Relaxed point defects in SrTiO3 (Pm-3m)

Each is one defect in a periodic cell, named by the atoms that it adds and removes. Nearby atoms may have rearranged, and its site needn't be the most stable one. Unless it was free, the lattice is the bulk crystal's, which may come from another functional.

One interstitial O atom (O37Sr12Ti12), loosely relaxed in r2SCAN:
61
Lattice="3.907 7.814 3.907 3.907 3.907 -7.814 -3.907 7.814 -3.907" pbc="T T T"
Ti 1.94 13.66 -9.777
Ti 1.957 9.825 -9.732
O 1.986 7.804 -9.629
O 1.939 11.788 -9.466
Sr 3.91 7.842 -7.806
Sr 0.022 7.854 -7.833
O 1.938 9.728 -7.832
Sr 0.001 11.766 -7.784
O 1.893 13.857 -7.795
Sr 3.781 15.617 -7.839
Ti 1.942 5.9 -5.859
O 3.897 5.911 -5.917
Ti 1.967 9.813 -5.86
O 3.904 9.761 -5.9
Ti 5.852 9.798 -5.863
O 1.986 11.752 -5.948
Ti 1.944 13.714 -5.876
O 3.896 13.719 -5.908
Ti 5.847 13.756 -5.861
O 3.93 17.611 -5.944
O -0.024 5.889 -5.773
O 1.933 7.832 -5.845
Ti -1.941 9.752 -5.849
O 0.007 9.83 -5.845
O 5.832 11.734 -5.835
O 0.007 13.67 -5.814
O 1.95 15.668 -5.757
O 2.011 2.122 -3.931
Sr 0.129 3.898 -3.885
O 2.011 5.824 -3.906
O -1.958 6.694 -3.905
Sr 0.172 7.914 -3.895
Sr 3.895 7.854 -3.907
O -1.939 9.603 -3.912
O 5.821 9.721 -3.927
O 1.988 9.79 -3.946
Sr -0.001 11.751 -3.905
Sr 3.895 11.752 -3.914
Sr 7.639 11.82 -3.917
O 1.989 13.624 -3.906
O 5.785 13.683 -3.894
O 1.976 15.687 -2.261
O -1.915 11.737 -2.062
O 1.937 11.707 -2.106
O -0.017 5.925 -2.013
O 1.985 7.836 -2.001
O 5.848 11.75 -2.024
Ti 1.957 13.735 -2.007
O 1.913 3.926 -1.861
Ti 1.961 5.896 -1.939
O 0.002 9.764 -1.944
O 3.922 9.797 -1.932
Ti 5.871 9.799 -1.933
Ti 1.97 9.854 -1.943
O 0.021 13.729 -1.926
O 1.944 5.954 -0.011
Sr 0.028 7.859 0.012
Sr 3.882 7.861 -0.009
O 1.963 9.828 -0.007
O 1.951 13.058 -0.01
O 3.907 9.759 1.956

One interstitial O atom (O79Sr26Ti26, charge -2), relaxed in r2SCAN:
131
Lattice="11.7209 3.907 0 0 11.7209 -3.907 3.907 0 11.7209" pbc="T T T"
Ti 1.957 9.721 -2.02
O 3.919 9.797 -1.952
Ti 9.78 9.758 -1.965
O 1.94 11.727 -1.952
O 5.933 11.717 -1.98
O 7.819 13.699 -1.978
O 5.843 7.807 -1.938
O 7.83 9.708 -1.944
Ti 5.877 9.763 -1.901
O 9.728 11.718 -1.944
Ti 9.758 13.662 -1.94
O 11.707 13.67 -1.924
O 1.97 7.805 -1.808
Sr 3.895 3.881 -0.02
Sr 7.788 3.908 0.011
O 1.934 5.788 0.038
O 5.879 5.781 -0.026
O 9.748 5.858 0.007
Sr 3.894 7.817 -0.005
Sr 7.816 7.818 0.012
Sr 11.746 7.773 -0.034
O 1.955 9.811 0.022
O 5.863 9.802 -0.025
O 9.797 9.753 -0.005
Sr 3.908 11.72 0.003
Sr 7.797 11.723 0.021
Sr 11.742 11.7 -0.021
O 9.75 13.677 0.001
O 1.968 2.226 0.069
Sr 11.548 3.903 0.097
O 5.861 7.796 1.783
Ti 1.957 1.926 1.891
O 3.908 5.871 1.938
O 1.942 7.819 1.931
Ti 1.945 9.742 1.897
O 3.897 9.782 1.948
O 7.828 9.774 1.924
Ti 9.79 9.756 1.932
O 9.798 11.717 1.919
Ti 9.777 13.686 1.944
O 11.716 13.669 1.947
O 3.918 1.927 1.989
Ti 5.871 1.981 2.013
O 5.857 3.907 1.98
O 9.75 3.914 1.99
Ti 1.967 5.82 1.953
Ti 5.855 5.902 1.96
O 7.812 5.864 1.96
Ti 9.753 5.871 1.976
O 11.71 5.87 1.959
O 9.762 7.815 1.953
Ti 5.864 9.795 2.018
O 11.726 9.754 1.981
O 5.865 11.717 1.954
O 7.828 13.672 1.955
O 1.972 3.928 2.126
O 5.871 9.496 3.841
Sr 3.727 11.726 3.808
Sr 7.993 11.725 3.813
O 1.923 1.924 3.935
O 5.891 1.914 3.887
Sr 3.924 3.91 3.918
Sr 7.795 3.927 3.93
Sr 11.739 3.905 3.888
O 1.972 5.943 3.937
O 5.847 5.937 3.873
O 9.77 5.878 3.915
Sr 3.924 7.85 3.932
Sr 11.722 7.809 3.897
Sr 7.795 7.851 3.945
O 9.764 9.773 3.901
Sr 11.75 11.72 3.899
O 9.784 13.661 3.895
O 13.662 13.656 3.923
O 5.861 11.717 4.772
O 5.854 3.92 5.719
O 3.897 1.936 5.834
Ti 13.66 5.864 5.811
O 13.683 7.825 5.848
Ti 13.674 13.682 5.85
Ti 5.858 2.001 5.931
O 9.794 3.912 5.854
O 13.614 3.915 5.888
O 7.817 5.836 5.85
O 3.905 5.851 5.883
Ti 9.754 5.868 5.874
O 11.705 5.912 5.885
Ti 5.859 5.951 5.863
O 5.863 7.795 5.866
O 9.711 7.831 5.856
Ti 9.774 9.774 5.874
O 11.727 9.75 5.85
Ti 13.688 9.764 5.852
O 3.926 9.874 5.853
O 7.795 9.875 5.864
Ti 5.864 10.1 5.863
O 9.835 11.721 5.859
O 13.706 11.741 5.913
Ti 9.768 13.672 5.874
O 11.721 13.674 5.876
O 5.867 11.726 6.952
O 5.848 2.215 7.763
Sr 3.934 3.895 7.828
Sr 7.778 3.896 7.839
Sr 11.703 3.908 7.808
O 5.877 5.863 7.816
O 9.752 5.869 7.808
O 13.687 5.88 7.825
Sr 3.938 7.825 7.791
Sr 7.785 7.831 7.802
Sr 11.719 7.813 7.814
O 9.785 9.753 7.804
O 13.656 9.763 7.823
Sr 11.739 11.725 7.82
O 13.687 13.69 7.828
O 5.847 9.508 7.868
Sr 8 11.719 7.914
O 9.743 3.891 9.715
O 11.717 5.89 9.75
O 15.624 9.806 9.748
Ti 5.86 1.619 9.769
O 3.928 1.841 9.788
O 7.795 1.859 9.754
O 5.848 3.93 9.766
O 13.601 3.912 9.771
Ti 5.86 5.772 9.77
O 7.817 5.863 9.784
Ti 9.755 5.865 9.781
Ti 13.672 5.854 9.753
O 13.742 7.801 9.774
O 9.753 1.981 11.707

One interstitial O atom (O79Sr26Ti26, charge -1, atomic moments summing to 0.9 μB), relaxed in r2SCAN:
131
Lattice="11.7209 3.907 0 0 11.7209 -3.907 3.907 0 11.7209" pbc="T T T"
Ti 1.954 9.731 -2.011
Ti 9.772 9.758 -1.961
O 1.944 11.717 -2.026
O 5.91 11.718 -1.979
O 7.817 13.685 -1.959
O 5.85 7.808 -1.918
O 7.824 9.722 -1.943
O 3.914 9.78 -1.949
Ti 5.871 9.763 -1.903
O 9.743 11.714 -1.948
Ti 9.757 13.66 -1.941
O 11.711 13.669 -1.938
O 1.96 7.786 -1.826
O 5.856 1.977 -0.004
O 1.961 2.213 0.047
Sr 3.905 3.894 -0.007
Sr 7.789 3.906 0.015
O 1.944 5.778 0.03
O 5.87 5.778 -0.015
O 9.755 5.853 0.003
Sr 3.894 7.814 -0.005
Sr 7.812 7.813 0.015
Sr 11.732 7.791 -0.018
O 1.954 9.822 0.006
O 5.865 9.827 -0.004
O 9.781 9.755 -0.002
Sr 3.907 11.719 0.003
Sr 7.8 11.722 0.018
Sr 11.738 11.706 -0.016
O 9.757 13.675 0.002
Sr 11.551 3.902 0.079
O 5.859 7.8 1.799
Ti 1.955 1.937 1.898
O 3.907 5.864 1.949
O 1.947 7.816 1.917
Ti 1.945 9.746 1.906
O 7.823 9.773 1.943
Ti 9.785 9.756 1.94
O 9.788 11.717 1.926
Ti 9.777 13.684 1.945
O 11.716 13.669 1.946
O 3.912 1.933 1.975
Ti 5.868 1.973 2.007
O 5.86 3.904 1.995
O 9.75 3.909 1.983
Ti 1.962 5.825 1.952
Ti 5.856 5.893 1.961
O 7.812 5.863 1.958
Ti 9.754 5.867 1.97
O 11.712 5.857 1.957
O 9.765 7.813 1.956
O 3.9 9.78 1.95
Ti 5.862 9.78 2.015
O 11.723 9.758 1.966
O 5.865 11.722 2.03
O 7.823 13.674 1.958
O 1.963 3.919 2.113
Sr 3.731 11.721 3.824
Sr 7.985 11.722 3.835
O 1.935 1.893 3.916
O 5.876 1.898 3.906
Sr 3.92 3.905 3.919
Sr 7.797 3.918 3.927
Sr 11.734 3.903 3.892
O 5.855 5.942 3.882
O 9.765 5.869 3.913
Sr 3.911 7.83 3.92
Sr 7.805 7.832 3.932
Sr 11.723 7.81 3.896
O 5.865 9.506 3.867
O 9.771 9.775 3.908
O 13.679 9.847 3.927
Sr 11.746 11.718 3.897
O 9.779 13.655 3.901
O 13.664 13.651 3.916
O 5.859 11.717 4.912
O 5.858 3.932 5.737
O 3.9 1.943 5.847
Ti 13.664 5.861 5.815
O 13.679 7.818 5.83
Ti 5.859 1.986 5.924
O 9.784 3.912 5.86
O 13.628 3.909 5.89
O 3.903 5.86 5.872
Ti 5.859 5.924 5.859
O 7.817 5.851 5.857
Ti 9.759 5.864 5.871
O 11.709 5.898 5.868
O 5.86 7.817 5.869
O 9.729 7.825 5.856
O 3.924 9.842 5.859
O 7.796 9.843 5.865
Ti 9.779 9.765 5.875
O 11.724 9.755 5.859
Ti 13.684 9.763 5.851
Ti 5.862 9.921 5.864
O 9.816 11.719 5.87
O 13.693 11.734 5.907
Ti 9.771 13.677 5.874
O 11.72 13.673 5.871
Ti 13.667 13.672 5.852
O 5.864 11.723 6.815
O 5.853 2.206 7.781
Sr 3.921 3.906 7.818
Sr 7.793 3.91 7.827
Sr 11.702 3.907 7.804
O 5.866 5.859 7.816
O 9.764 5.876 7.814
O 13.676 5.877 7.817
Sr 3.924 7.809 7.804
Sr 7.796 7.813 7.813
Sr 11.719 7.811 7.815
O 9.779 9.749 7.815
O 13.661 9.752 7.819
Sr 11.738 11.72 7.827
O 13.676 13.691 7.824
O 5.854 9.513 7.852
Sr 7.991 11.717 7.9
O 9.75 3.893 9.723
Ti 5.858 1.797 9.771
O 3.925 1.873 9.778
O 7.796 1.883 9.762
O 5.853 3.902 9.765
O 13.623 3.908 9.763
Ti 5.858 5.793 9.772
O 7.816 5.854 9.774
Ti 9.756 5.862 9.783
O 11.717 5.875 9.76
Ti 13.664 5.859 9.756
O 13.716 7.801 9.775
O 15.622 9.78 9.761
